Relaxed structures from a DFT study of these cases:
- bis(cyclopentadienyl)ruthenium adsorbed on a full inhibitor layer of 3-hexyne (bound by hexyne → C6H9* + ½ H2; 2.7 per nm²) on bare Cu(111)
- the reaction RuCp2 → C10H9Ru* + H* (by C-H scission; RuCp2 = bis(cyclopentadienyl)ruthenium) at a full inhibitor layer of 3-hexyne (bound by hexyne → C6H9* + ½ H2; 2.7 per nm²) on bare Cu(111)
- bis(cyclopentadienyl)ruthenium adsorbed on a full inhibitor layer of 3-hexyne (bound by hexyne → C6H9* + ½ H2; 2.7 per nm²), less one molecule per cell, on bare Cu(111)
- the reaction RuCp2 → C10H9Ru* + H* (by C-H scission; RuCp2 = bis(cyclopentadienyl)ruthenium) at a full inhibitor layer of 3-hexyne (bound by hexyne → C6H9* + ½ H2; 2.7 per nm²), less one molecule per cell, on bare Cu(111)

They can include metastable forms and reference structures, such as a clean host or a free molecule. Learned potentials proposed many of the starting structures, and made any amorphous part.

A slab (C34Cu108H46Ru), relaxed in r2SCAN+rVV10 with the first 54 atoms held:
189
Lattice="13.0813 0 0 -6.5407 11.3288 0 0 0 27.5" pbc="T T F"
Cu 2.907 0 6
Cu 7.267 0 6
Cu 11.628 0 6
Cu 0.727 1.259 6
Cu 5.087 1.259 6
Cu 9.448 1.259 6
Cu -1.454 2.518 6
Cu 2.907 2.518 6
Cu 7.267 2.518 6
Cu 0.727 3.776 6
Cu 5.087 3.776 6
Cu 9.448 3.776 6
Cu -1.454 5.035 6
Cu 2.907 5.035 6
Cu 7.267 5.035 6
Cu -3.634 6.294 6
Cu 0.727 6.294 6
Cu 5.087 6.294 6
Cu -1.454 7.553 6
Cu 2.907 7.553 6
Cu 7.267 7.553 6
Cu -3.634 8.811 6
Cu 0.727 8.811 6
Cu 5.087 8.811 6
Cu -5.814 10.07 6
Cu -1.453 10.07 6
Cu 2.907 10.07 6
Cu 1.454 0 8.055
Cu 5.814 0 8.055
Cu 10.174 0 8.055
Cu -0.727 1.259 8.055
Cu 3.634 1.259 8.055
Cu 7.994 1.259 8.055
Cu 1.454 2.518 8.055
Cu 5.814 2.518 8.055
Cu 10.174 2.518 8.055
Cu -0.727 3.776 8.055
Cu 3.634 3.776 8.055
Cu 7.994 3.776 8.055
Cu -2.907 5.035 8.055
Cu 1.454 5.035 8.055
Cu 5.814 5.035 8.055
Cu -0.727 6.294 8.055
Cu 3.634 6.294 8.055
Cu 7.994 6.294 8.055
Cu -2.907 7.553 8.055
Cu 1.454 7.553 8.055
Cu 5.814 7.553 8.055
Cu -5.087 8.811 8.055
Cu -0.727 8.811 8.055
Cu 3.634 8.811 8.055
Cu -2.907 10.07 8.055
Cu 1.454 10.07 8.055
Cu 5.814 10.07 8.055
Cu 2.158 1.223 10.131
Cu 6.525 1.241 10.132
Cu 10.892 1.233 10.121
Cu 0.001 2.512 10.096
Cu 4.368 2.495 10.092
Cu 8.737 2.484 10.109
Cu -2.167 3.765 10.115
Cu 2.167 3.752 10.073
Cu 6.541 3.79 10.091
Cu -0.009 5.023 10.134
Cu 4.323 5.036 10.123
Cu 8.693 5.031 10.089
Cu -2.18 6.262 10.087
Cu 2.165 6.277 10.078
Cu 6.515 6.296 10.1
Cu 0.006 7.527 10.098
Cu 4.367 7.537 10.116
Cu 8.708 7.542 10.087
Cu -2.174 8.812 10.07
Cu 2.183 8.815 10.064
Cu 6.53 8.776 10.122
Cu -4.343 10.071 10.087
Cu -0.012 10.085 10.106
Cu -2.167 11.325 10.099
Cu 6.523 11.306 10.082
Cu 8.696 0.013 10.165
Cu 4.383 10.055 10.156
Cu 2.904 2.496 12.084
Cu -1.447 2.573 12.124
Cu 7.273 2.561 12.082
Cu 5.065 3.769 12.09
Cu 9.418 3.815 12.071
Cu -3.597 6.281 12.107
Cu -1.453 7.551 12.069
Cu 2.882 7.56 12.072
Cu -3.618 8.772 12.098
Cu 0.744 8.819 12.07
Cu -5.747 10.041 12.06
Cu 2.898 10.037 12.108
Cu 0.706 1.197 12.167
Cu 5.074 1.35 12.229
Cu 0.751 3.686 12.16
Cu 2.83 5.012 12.174
Cu -1.461 5.057 12.247
Cu 7.234 5.075 12.179
Cu 4.986 6.206 12.219
Cu 0.743 6.397 12.203
Cu 7.376 7.541 12.192
Cu 5.089 8.758 12.242
Cu -1.488 9.965 12.162
Cu 5.124 11.22 12.227
Cu -3.591 11.314 12.193
Cu 7.262 0.002 12.274
Cu 9.471 1.247 12.279
C 5.699 0.031 13.69
C 11.062 1.325 13.736
C -0.675 1.358 13.688
C 0.061 4.949 13.686
C 1.41 5.026 13.665
C 6.568 6.331 13.689
C 5.707 7.379 13.733
C -2.195 11.256 13.667
C -1.16 4.978 14.348
C 9.832 1.322 14.382
C 5.213 8.506 14.37
C 0.343 11.194 14.387
H 9.541 3.454 14.511
H -1.587 4.014 14.608
H 4.151 8.532 14.598
H 7.051 9.59 14.616
H 7.392 0.766 14.707
H 5.862 3.847 14.708
H -1.263 7.096 14.739
H 0.211 9.061 14.653
H 9.508 0.36 14.773
H 0.839 2.357 14.789
H 3.192 4.678 14.822
H 8.005 5.196 14.804
C 0.17 1.507 14.949
H 2.602 7.142 14.854
H -3.95 10.907 14.864
H 0.83 0.637 15.012
H 3.212 2.04 14.981
H 8.146 2.526 15.028
C 9.238 2.542 15.035
C 2.171 5.033 14.984
C 7.028 5.657 14.978
C -2.92 11.246 15.005
C 6.084 9.471 15.118
H 1.764 9.745 15.134
C 0.685 9.928 15.122
H -2.729 6.211 15.158
C -1.638 6.156 15.152
H 5.605 10.448 15.165
C 6.055 4.599 15.483
C 2.194 6.435 15.583
C 3.646 1.296 15.656
H 1.687 4.337 15.681
H 7.16 6.426 15.749
H -2.432 10.511 15.658
H 5.098 5.046 15.759
H 1.185 6.77 15.831
H 4.673 1.602 15.869
H -4.418 8.174 15.936
H 9.563 2.621 16.082
H 6.28 9.128 16.142
H -1.295 6.078 16.193
H 0.344 9.983 16.165
C -0.584 1.686 16.261
H -1.154 2.617 16.267
H 11.799 0.867 16.447
H 6.462 4.09 16.361
H 2.805 6.47 16.488
H 3.081 1.304 16.592
H 5.181 7.194 16.868
C -4.223 8.312 16.989
H 0.123 1.723 17.093
H -4.778 10.456 17.322
H -3.471 6.306 17.636
C -4.405 9.525 17.723
C -3.712 7.327 17.888
C 5.445 7.334 17.906
H 4.92 9.481 18.269
H 6.199 5.316 18.516
Ru 7.413 7.981 18.599
C 5.307 8.547 18.647
C 5.985 6.34 18.778
C -3.998 9.291 19.072
C -3.571 7.931 19.175
H -4.009 10.014 19.873
C 5.761 8.304 19.979
C 6.18 6.94 20.06
H -3.203 7.448 20.066
H 5.781 9.022 20.784
H 6.572 6.449 20.937

A slab (C34Cu108H46Ru), relaxed in r2SCAN+rVV10 with the first 54 atoms held:
189
Lattice="13.0813 0 0 -6.5407 11.3288 0 0 0 27.5" pbc="T T F"
Cu 2.907 0 6
Cu 7.267 0 6
Cu 11.628 0 6
Cu 0.727 1.259 6
Cu 5.087 1.259 6
Cu 9.448 1.259 6
Cu -1.454 2.518 6
Cu 2.907 2.518 6
Cu 7.267 2.518 6
Cu 0.727 3.776 6
Cu 5.087 3.776 6
Cu 9.448 3.776 6
Cu -1.454 5.035 6
Cu 2.907 5.035 6
Cu 7.267 5.035 6
Cu -3.634 6.294 6
Cu 0.727 6.294 6
Cu 5.087 6.294 6
Cu -1.454 7.553 6
Cu 2.907 7.553 6
Cu 7.267 7.553 6
Cu -3.634 8.811 6
Cu 0.727 8.811 6
Cu 5.087 8.811 6
Cu -5.814 10.07 6
Cu -1.453 10.07 6
Cu 2.907 10.07 6
Cu 1.454 0 8.055
Cu 5.814 0 8.055
Cu 10.174 0 8.055
Cu -0.727 1.259 8.055
Cu 3.634 1.259 8.055
Cu 7.994 1.259 8.055
Cu 1.454 2.518 8.055
Cu 5.814 2.518 8.055
Cu 10.174 2.518 8.055
Cu -0.727 3.776 8.055
Cu 3.634 3.776 8.055
Cu 7.994 3.776 8.055
Cu -2.907 5.035 8.055
Cu 1.454 5.035 8.055
Cu 5.814 5.035 8.055
Cu -0.727 6.294 8.055
Cu 3.634 6.294 8.055
Cu 7.994 6.294 8.055
Cu -2.907 7.553 8.055
Cu 1.454 7.553 8.055
Cu 5.814 7.553 8.055
Cu -5.087 8.811 8.055
Cu -0.727 8.811 8.055
Cu 3.634 8.811 8.055
Cu -2.907 10.07 8.055
Cu 1.454 10.07 8.055
Cu 5.814 10.07 8.055
Cu 8.734 0.003 10.091
Cu 2.141 1.236 10.125
Cu 10.896 1.238 10.121
Cu 6.533 1.265 10.091
Cu -0.001 2.516 10.106
Cu 4.36 2.494 10.079
Cu 8.754 2.494 10.101
Cu 2.179 3.721 10.122
Cu -2.162 3.774 10.118
Cu 6.543 3.789 10.098
Cu -0.005 5.024 10.135
Cu 4.321 5.028 10.124
Cu 8.699 5.038 10.09
Cu -2.175 6.277 10.101
Cu 2.161 6.271 10.072
Cu 6.515 6.292 10.103
Cu -0.001 7.535 10.107
Cu 4.355 7.525 10.114
Cu 8.708 7.543 10.087
Cu -2.175 8.832 10.093
Cu 2.167 8.807 10.062
Cu 6.524 8.765 10.114
Cu -4.353 10.079 10.104
Cu -0.028 10.081 10.098
Cu -2.194 11.325 10.141
Cu 6.518 11.301 10.083
Cu 4.379 10.044 10.15
Cu 7.302 0.023 12.08
Cu -1.476 2.569 12.137
Cu 7.312 2.571 12.084
Cu 5.067 3.758 12.078
Cu 9.425 3.834 12.077
Cu -3.594 6.299 12.113
Cu -1.46 7.603 12.093
Cu 2.864 7.555 12.065
Cu -3.633 8.799 12.096
Cu 0.721 8.851 12.103
Cu 2.872 10.024 12.089
Cu 7.269 10.013 12.069
Cu 0.607 1.199 12.176
Cu 9.432 1.244 12.247
Cu 5.222 1.325 12.175
Cu 2.936 2.417 12.182
Cu 0.754 3.673 12.189
Cu 2.814 5.005 12.179
Cu -1.457 5.069 12.244
Cu 7.239 5.074 12.184
Cu 4.981 6.19 12.211
Cu 0.732 6.407 12.179
Cu 7.367 7.532 12.199
Cu 5.07 8.739 12.234
Cu 5.074 11.204 12.223
Cu -3.768 11.301 12.224
Cu -1.469 10.065 12.251
C 4.619 0.163 13.678
C 3.702 1.185 13.651
C 12.245 1.343 13.712
C 0.035 4.852 13.71
C 1.368 5.107 13.671
C 6.543 6.324 13.697
C 5.678 7.362 13.742
C 10.913 1.175 13.765
C 9.66 1.11 14.359
C -1.184 4.916 14.365
C 5.108 8.459 14.36
C -1.492 10.42 14.432
H -1.706 3.98 14.543
H 4.037 8.433 14.54
H -0.424 10.243 14.546
H 9.299 0.111 14.605
H 9.302 3.214 14.697
H 0.633 2.374 14.833
H 2.702 2.694 14.818
H 7.114 4.545 14.751
H 3.212 5.037 14.788
H -1.116 7.003 14.839
H 2.227 7.404 14.769
H 6.921 9.528 14.797
H 5.16 3.209 14.859
H 0.72 0.645 14.993
C 0.014 1.482 14.967
C 3.443 1.907 14.966
C 2.154 5.251 14.969
C 7.006 5.613 14.962
H -3.457 9.816 15.036
H 7.927 2.172 15.058
C 9.015 2.243 15.112
H 5.433 10.432 15.108
H 8.027 5.968 15.16
C -1.602 6.094 15.201
H -2.683 6.25 15.15
C 5.894 9.448 15.167
C -2.424 9.732 15.382
C 2.008 6.659 15.541
H -2.192 8.674 15.499
C 4.707 2.506 15.568
H 3.004 1.184 15.667
H 1.791 4.518 15.701
H 5.444 1.729 15.782
H 0.991 6.841 15.887
H 5.092 5.529 15.973
H 9.307 2.219 16.171
C 6.123 5.822 16.185
H 5.928 9.157 16.226
C -0.745 1.593 16.285
H -1.365 2.491 16.302
H -1.328 5.95 16.254
H 2.693 6.808 16.38
H -2.364 10.19 16.378
H 11.686 0.733 16.459
H 4.486 3.042 16.494
H 6.122 6.863 16.505
H 8.074 8.095 16.492
H 6.483 5.218 17.022
H -0.041 1.655 17.119
H -5.204 10.725 17.052
C -4.746 8.564 17.428
C -4.841 9.959 17.722
H 4.548 7.927 17.75
C -4.212 7.905 18.575
H 4.59 10.478 18.62
H 9.064 6.848 18.664
C 4.918 8.264 18.707
Ru 6.981 8.861 19.113
C -4.359 10.163 19.051
C 4.934 9.615 19.17
C -3.974 8.893 19.58
H -4.297 11.11 19.565
H 5.571 6.363 19.694
C 5.454 7.435 19.739
C 5.477 9.621 20.491
H -3.57 8.712 20.564
C 5.798 8.274 20.843
H 5.619 10.491 21.114
H 6.225 7.948 21.779

A slab (C24Cu108H36), relaxed in r2SCAN+rVV10 with the first 54 atoms held:
168
Lattice="13.0813 0 0 -6.5407 11.3288 0 0 0 25" pbc="T T F"
Cu 2.907 0 6
Cu 7.267 0 6
Cu 11.628 0 6
Cu 0.727 1.259 6
Cu 5.087 1.259 6
Cu 9.448 1.259 6
Cu -1.454 2.518 6
Cu 2.907 2.518 6
Cu 7.267 2.518 6
Cu 0.727 3.776 6
Cu 5.087 3.776 6
Cu 9.448 3.776 6
Cu -1.454 5.035 6
Cu 2.907 5.035 6
Cu 7.267 5.035 6
Cu -3.634 6.294 6
Cu 0.727 6.294 6
Cu 5.087 6.294 6
Cu -1.454 7.553 6
Cu 2.907 7.553 6
Cu 7.267 7.553 6
Cu -3.634 8.811 6
Cu 0.727 8.811 6
Cu 5.087 8.811 6
Cu -5.814 10.07 6
Cu -1.453 10.07 6
Cu 2.907 10.07 6
Cu 1.454 0 8.056
Cu 5.814 0 8.056
Cu 10.174 0 8.056
Cu -0.727 1.259 8.056
Cu 3.634 1.259 8.056
Cu 7.994 1.259 8.056
Cu 1.454 2.518 8.056
Cu 5.814 2.518 8.056
Cu 10.174 2.518 8.056
Cu -0.727 3.776 8.056
Cu 3.634 3.776 8.056
Cu 7.994 3.776 8.056
Cu -2.907 5.035 8.056
Cu 1.454 5.035 8.056
Cu 5.814 5.035 8.056
Cu -0.727 6.294 8.056
Cu 3.634 6.294 8.056
Cu 7.994 6.294 8.056
Cu -2.907 7.553 8.056
Cu 1.454 7.553 8.056
Cu 5.814 7.553 8.056
Cu -5.087 8.811 8.056
Cu -0.727 8.811 8.056
Cu 3.634 8.811 8.056
Cu -2.907 10.07 8.056
Cu 1.454 10.07 8.056
Cu 5.814 10.07 8.056
Cu 4.367 0 10.094
Cu 2.163 1.228 10.13
Cu 6.523 1.243 10.118
Cu 10.901 1.24 10.13
Cu 0.014 2.509 10.099
Cu 4.391 2.532 10.122
Cu 8.745 2.487 10.099
Cu -2.144 3.762 10.117
Cu 2.174 3.759 10.075
Cu 6.538 3.774 10.08
Cu -0.004 5.026 10.141
Cu 4.329 5.031 10.127
Cu 8.696 5.02 10.101
Cu -2.175 6.257 10.089
Cu 2.172 6.284 10.084
Cu 6.526 6.274 10.14
Cu 0 7.527 10.096
Cu 4.35 7.522 10.091
Cu 8.694 7.53 10.105
Cu -2.192 8.807 10.078
Cu 2.166 8.821 10.06
Cu 6.542 8.769 10.1
Cu -4.352 10.072 10.102
Cu -0.025 10.084 10.101
Cu 4.366 10.08 10.105
Cu 6.527 11.302 10.08
Cu 8.698 0.014 10.163
Cu 2.923 2.518 12.072
Cu 7.307 2.501 12.065
Cu 9.486 3.78 12.07
Cu -3.596 6.263 12.102
Cu -1.467 7.541 12.075
Cu 2.871 7.611 12.098
Cu -3.661 8.753 12.104
Cu 0.719 8.818 12.066
Cu 5.059 8.79 12.089
Cu -5.778 10.01 12.084
Cu 2.9 10.044 12.105
Cu 0.715 1.179 12.162
Cu 5.079 1.36 12.196
Cu -1.411 2.56 12.15
Cu 0.77 3.676 12.17
Cu 5.12 3.854 12.212
Cu 7.351 4.938 12.19
Cu 2.835 5.045 12.172
Cu 4.945 6.344 12.206
Cu 0.753 6.402 12.184
Cu 7.275 7.515 12.248
Cu -1.514 9.955 12.165
Cu 5.125 11.199 12.214
Cu -3.594 11.319 12.193
Cu 0.717 11.31 12.249
Cu 9.481 1.24 12.283
Cu -1.441 5.066 12.287
C -0.837 11.299 13.649
C 4.347 0.001 13.669
C -0.69 1.23 13.681
C 11.051 1.354 13.737
C 0.091 4.825 13.688
C 5.91 5.03 13.703
C 1.429 5.086 13.664
C 6.288 6.356 13.658
C 0.357 11.164 14.345
C 9.828 1.345 14.392
C -1.07 4.946 14.43
C 7.032 7.273 14.387
H 9.462 3.473 14.478
H -1.654 4.05 14.608
H 6.617 8.262 14.57
H 0.278 9.028 14.571
H 7.375 0.742 14.694
H 3.08 7.096 14.698
H -4.195 9.692 14.674
H 9.523 0.384 14.803
H 0.949 1.945 14.839
H 5.909 2.35 14.785
H 4.253 2.914 14.756
C 0.153 1.198 14.95
H 3.126 4.613 14.892
H 8.562 5.867 14.914
H -0.906 7.032 14.93
C 3.673 0.031 15.035
H 0.66 0.227 14.971
H 2.881 0.782 15.027
C 9.229 2.563 15.041
C 2.179 5.142 14.987
H 8.14 2.504 15.106
C 5.725 4.476 15.113
H 1.817 9.734 15.06
C 0.736 9.895 15.056
H -4.095 7.547 15.242
C 5.219 3.055 15.25
C 8.17 6.828 15.26
C -1.297 6.106 15.359
C 2.453 6.576 15.431
H -2.659 9.243 15.418
C -3.445 10.003 15.409
H 1.525 7.141 15.532
H 6.705 4.55 15.603
H -2.356 6.246 15.568
H 5.075 5.166 15.664
H 4.41 0.339 15.785
H 1.59 4.62 15.752
H 9.614 2.683 16.064
H 0.393 9.924 16.1
C -0.596 1.428 16.255
H -1.048 2.422 16.279
H 5.107 2.784 16.304
H -0.785 5.935 16.316
H 7.848 6.717 16.303
H 11.691 0.692 16.394
H 2.969 6.587 16.394
H -3.913 10.031 16.397
H 0.091 1.35 17.099

A slab (C34Cu108H46Ru), relaxed in r2SCAN+rVV10 with the first 54 atoms held:
189
Lattice="13.0813 0 0 -6.5407 11.3288 0 0 0 27.5" pbc="T T F"
Cu 2.907 0 6
Cu 7.267 0 6
Cu 11.628 0 6
Cu 0.727 1.259 6
Cu 5.087 1.259 6
Cu 9.448 1.259 6
Cu -1.454 2.518 6
Cu 2.907 2.518 6
Cu 7.267 2.518 6
Cu 0.727 3.776 6
Cu 5.087 3.776 6
Cu 9.448 3.776 6
Cu -1.454 5.035 6
Cu 2.907 5.035 6
Cu 7.267 5.035 6
Cu -3.634 6.294 6
Cu 0.727 6.294 6
Cu 5.087 6.294 6
Cu -1.454 7.553 6
Cu 2.907 7.553 6
Cu 7.267 7.553 6
Cu -3.634 8.811 6
Cu 0.727 8.811 6
Cu 5.087 8.811 6
Cu -5.814 10.07 6
Cu -1.453 10.07 6
Cu 2.907 10.07 6
Cu 1.454 0 8.055
Cu 5.814 0 8.055
Cu 10.174 0 8.055
Cu -0.727 1.259 8.055
Cu 3.634 1.259 8.055
Cu 7.994 1.259 8.055
Cu 1.454 2.518 8.055
Cu 5.814 2.518 8.055
Cu 10.174 2.518 8.055
Cu -0.727 3.776 8.055
Cu 3.634 3.776 8.055
Cu 7.994 3.776 8.055
Cu -2.907 5.035 8.055
Cu 1.454 5.035 8.055
Cu 5.814 5.035 8.055
Cu -0.727 6.294 8.055
Cu 3.634 6.294 8.055
Cu 7.994 6.294 8.055
Cu -2.907 7.553 8.055
Cu 1.454 7.553 8.055
Cu 5.814 7.553 8.055
Cu -5.087 8.811 8.055
Cu -0.727 8.811 8.055
Cu 3.634 8.811 8.055
Cu -2.907 10.07 8.055
Cu 1.454 10.07 8.055
Cu 5.814 10.07 8.055
Cu 4.359 0.012 10.075
Cu 2.156 1.237 10.109
Cu 6.536 1.217 10.142
Cu 10.882 1.241 10.127
Cu 0.005 2.519 10.086
Cu 4.397 2.53 10.135
Cu 8.735 2.473 10.104
Cu -2.15 3.77 10.104
Cu 2.177 3.765 10.061
Cu 6.541 3.761 10.083
Cu -0.003 5.032 10.128
Cu 4.341 5.031 10.133
Cu 8.698 5.02 10.083
Cu -2.169 6.263 10.081
Cu 2.179 6.296 10.09
Cu 6.529 6.268 10.114
Cu 0.021 7.533 10.102
Cu 4.364 7.536 10.115
Cu 8.699 7.536 10.077
Cu -2.191 8.8 10.051
Cu 2.192 8.829 10.078
Cu 6.517 8.776 10.107
Cu -4.364 10.07 10.075
Cu -0.026 10.078 10.095
Cu 6.51 11.307 10.071
Cu 4.328 10.079 10.176
Cu 2.171 11.299 10.291
Cu 2.89 0.015 12.139
Cu 0.701 1.214 12.133
Cu 2.923 2.521 12.061
Cu 7.296 2.48 12.091
Cu -1.418 2.598 12.118
Cu 0.769 3.71 12.132
Cu 9.489 3.796 12.055
Cu 2.857 5.041 12.148
Cu -3.584 6.275 12.073
Cu -1.453 7.563 12.06
Cu 2.895 7.572 12.085
Cu -3.663 8.758 12.077
Cu 0.717 8.814 12.066
Cu -1.568 9.985 12.093
Cu 7.284 10.033 12.052
Cu 5.083 1.354 12.228
Cu 5.131 3.861 12.242
Cu 7.362 4.93 12.15
Cu 4.999 6.336 12.222
Cu 0.762 6.389 12.21
Cu 7.299 7.524 12.166
Cu 5.068 8.815 12.178
Cu 5.123 11.28 12.199
Cu 9.47 1.281 12.302
Cu -1.429 5.084 12.276
Cu 0.645 11.308 12.372
Cu 2.971 10.023 12.558
H 1.405 9.963 13.067
C 6.43 6.364 13.625
C -0.695 1.363 13.673
C 0.123 4.905 13.748
C 1.466 4.962 13.675
C 5.994 5.062 13.712
C -2.421 11.073 13.65
C 5.432 0.134 13.765
C 11.05 1.423 13.767
C 7.27 7.27 14.265
C 3.757 9.261 14.26
C 9.818 1.434 14.401
H 9.336 3.551 14.395
C -1.07 5.018 14.431
H 6.906 8.273 14.437
H -1.629 4.108 14.622
H -0.594 9.026 14.638
H -4.249 10.486 14.632
C -0.055 11.093 14.569
H 0.894 2.304 14.72
H 8.896 5.931 14.715
H -1.754 7.062 14.651
H 2.236 7.668 14.69
H 7.272 0.471 14.815
H 9.516 0.473 14.826
H 6.188 2.419 14.774
H 4.511 2.877 14.841
H 2.664 3.685 14.849
H 3.261 5.315 14.779
H 5.665 10.328 14.774
H 0.876 0.576 14.874
C 0.224 1.454 14.885
C 2.344 4.731 14.898
C -3.207 10.689 14.899
C 9.234 2.668 15.037
C 3.18 8.129 14.954
C 4.971 9.531 14.998
C 5.89 4.522 15.134
C 8.437 6.845 15.103
H -3.882 7.623 15.121
H 8.172 2.539 15.245
H -2.795 9.724 15.229
C 5.486 3.076 15.288
C -1.393 6.232 15.266
C -0.07 9.762 15.253
H 0.942 9.406 15.449
H 6.873 4.673 15.597
H 2.998 1.326 15.743
H 5.205 5.169 15.693
H -0.508 6.587 15.8
C 3.406 0.359 16.045
H 9.734 2.893 15.991
H -2.17 5.997 15.994
C 4.052 7.67 15.991
C 5.169 8.554 16.028
H 8.128 6.655 16.141
C -0.457 1.574 16.239
H -0.593 9.825 16.217
H -1.076 2.473 16.292
H 5.449 2.788 16.342
C 1.715 5.005 16.257
H 4.438 0.519 16.362
H 11.992 0.707 16.43
H 0.781 4.453 16.385
H 1.505 6.068 16.395
H 3.886 6.826 16.644
Ru 3.417 9.642 16.564
H 6.018 8.485 16.693
H 2.832 0 16.903
H 7.649 0.215 16.871
H 0.296 1.638 17.03
H 2.4 4.695 17.051
H 10.098 1.18 17.374
C 1.887 11.031 17.412
C 9.725 0.219 17.685
H 0.919 9.1 18.01
C 1.784 9.745 18.02
C 3.89 10.591 18.471
C 3.024 9.473 18.678
H 4.897 10.693 18.843
H 3.26 8.582 19.24

A slab (C34Cu108H46Ru), relaxed in r2SCAN+rVV10 with the first 54 atoms held:
189
Lattice="13.0813 0 0 -6.5407 11.3288 0 0 0 27.5" pbc="T T F"
Cu 2.907 0 6
Cu 7.267 0 6
Cu 11.628 0 6
Cu 0.727 1.259 6
Cu 5.087 1.259 6
Cu 9.448 1.259 6
Cu -1.454 2.518 6
Cu 2.907 2.518 6
Cu 7.267 2.518 6
Cu 0.727 3.776 6
Cu 5.087 3.776 6
Cu 9.448 3.776 6
Cu -1.454 5.035 6
Cu 2.907 5.035 6
Cu 7.267 5.035 6
Cu -3.634 6.294 6
Cu 0.727 6.294 6
Cu 5.087 6.294 6
Cu -1.454 7.553 6
Cu 2.907 7.553 6
Cu 7.267 7.553 6
Cu -3.634 8.811 6
Cu 0.727 8.811 6
Cu 5.087 8.811 6
Cu -5.814 10.07 6
Cu -1.453 10.07 6
Cu 2.907 10.07 6
Cu 1.454 0 8.055
Cu 5.814 0 8.055
Cu 10.174 0 8.055
Cu -0.727 1.259 8.055
Cu 3.634 1.259 8.055
Cu 7.994 1.259 8.055
Cu 1.454 2.518 8.055
Cu 5.814 2.518 8.055
Cu 10.174 2.518 8.055
Cu -0.727 3.776 8.055
Cu 3.634 3.776 8.055
Cu 7.994 3.776 8.055
Cu -2.907 5.035 8.055
Cu 1.454 5.035 8.055
Cu 5.814 5.035 8.055
Cu -0.727 6.294 8.055
Cu 3.634 6.294 8.055
Cu 7.994 6.294 8.055
Cu -2.907 7.553 8.055
Cu 1.454 7.553 8.055
Cu 5.814 7.553 8.055
Cu -5.087 8.811 8.055
Cu -0.727 8.811 8.055
Cu 3.634 8.811 8.055
Cu -2.907 10.07 8.055
Cu 1.454 10.07 8.055
Cu 5.814 10.07 8.055
Cu 2.146 1.234 10.127
Cu 6.55 1.228 10.076
Cu 10.905 1.234 10.108
Cu 0.006 2.51 10.073
Cu 4.372 2.537 10.073
Cu 8.747 2.475 10.091
Cu -2.147 3.781 10.099
Cu 2.165 3.776 10.052
Cu 6.536 3.759 10.068
Cu -0.011 5.042 10.13
Cu 4.333 5.029 10.121
Cu 8.695 5.021 10.075
Cu -2.174 6.27 10.087
Cu 2.176 6.307 10.09
Cu 6.529 6.27 10.115
Cu 0.015 7.549 10.12
Cu 4.369 7.533 10.113
Cu 8.699 7.545 10.121
Cu -2.209 8.815 10.104
Cu 2.186 8.827 10.088
Cu -4.354 10.059 10.118
Cu -0.036 10.07 10.071
Cu -2.21 11.319 10.098
Cu 6.537 11.27 10.123
Cu 6.541 8.79 10.194
Cu 4.339 10.062 10.18
Cu 2.22 11.296 10.161
Cu 5.099 1.302 12.043
Cu 2.934 2.552 12.042
Cu 9.482 3.78 12.039
Cu 7.267 0.003 12.124
Cu 7.289 2.45 12.069
Cu -1.442 2.588 12.085
Cu 0.745 3.709 12.108
Cu 7.346 4.887 12.135
Cu 2.828 5.047 12.134
Cu -3.595 6.236 12.082
Cu -1.458 7.551 12.065
Cu 2.897 7.572 12.093
Cu 0.69 8.85 12.103
Cu -1.485 10.094 12.146
Cu 2.875 0.146 12.221
Cu 0.663 1.237 12.159
Cu 9.464 1.245 12.236
Cu 5.101 3.786 12.178
Cu 4.981 6.284 12.204
Cu 0.759 6.398 12.221
Cu 7.248 7.427 12.233
Cu -3.676 8.69 12.207
Cu 5.073 8.794 12.204
Cu 5.126 11.244 12.206
Cu -1.436 5.094 12.312
Cu -5.706 10.015 12.257
Cu 2.902 9.996 12.513
H 1.279 10.097 13.102
C 10.975 1.334 13.719
C -0.765 1.398 13.666
C 0.091 4.765 13.75
C 5.922 4.814 13.693
C 1.432 4.938 13.671
C 6.335 6.126 13.66
C -4.191 10.061 13.745
C -2.857 10.3 13.67
C 3.643 9.059 14.135
C 9.733 1.349 14.333
H 9.216 3.455 14.342
C 7.17 7.006 14.33
C -1.608 10.239 14.261
H -1.077 11.169 14.446
H -1.689 3.89 14.47
C -1.072 4.783 14.487
H 2.246 7.331 14.503
H 6.79 7.998 14.537
H -1.623 8.13 14.543
H 6.131 2.094 14.577
H 9.376 0.384 14.691
H 4.441 2.53 14.713
H 3.285 5.159 14.718
H 0.981 1.013 14.832
H 0.452 2.653 14.83
H 2.612 3.555 14.755
C 2.348 4.615 14.849
H 8.721 5.584 14.76
C 3.132 7.876 14.806
H 5.361 10.335 14.759
C 0.086 1.626 14.905
C 4.771 9.453 14.947
C 9.15 2.572 14.99
H -3.9 7.263 15.028
H -0.077 8.891 14.955
C -1.164 9.013 14.994
C 5.427 2.711 15.148
C 5.816 4.178 15.078
C 8.358 6.55 15.121
C -4.795 10.066 15.147
H -5.835 10.379 15.098
H 8.098 2.415 15.223
H -4.824 9.029 15.489
H 6.794 4.315 15.557
C -1.314 5.725 15.627
H -2.316 6.151 15.609
H -0.588 6.535 15.63
H 5.119 4.774 15.676
H 2.705 0.574 15.838
H 9.671 2.818 15.927
C 3.975 7.523 15.909
C 4.988 8.522 16.012
H -1.469 9.046 16.05
H 0.715 11.169 16.033
H 5.421 2.361 16.185
C 1.785 4.869 16.242
H 8.118 6.453 16.189
C -4.047 10.892 16.194
C -0.602 1.442 16.253
Ru 3.067 9.422 16.329
H 12.022 0.456 16.361
H 11.691 2.186 16.389
H 0.892 4.272 16.428
H 1.529 5.92 16.39
H -3.093 10.438 16.459
H -1.215 5.183 16.576
H 3.853 6.676 16.568
H 5.781 8.555 16.746
C 1.364 10.732 16.779
H 9.507 0.952 17.036
H 2.53 4.594 16.994
H 0.123 1.576 17.06
H -4.647 10.968 17.104
H 0.374 8.774 17.26
C 2.555 11.322 17.306
C 1.184 9.466 17.42
C 2.265 9.278 18.335
C 3.111 10.427 18.265
H 4.014 10.589 18.833
H 2.415 8.416 18.968
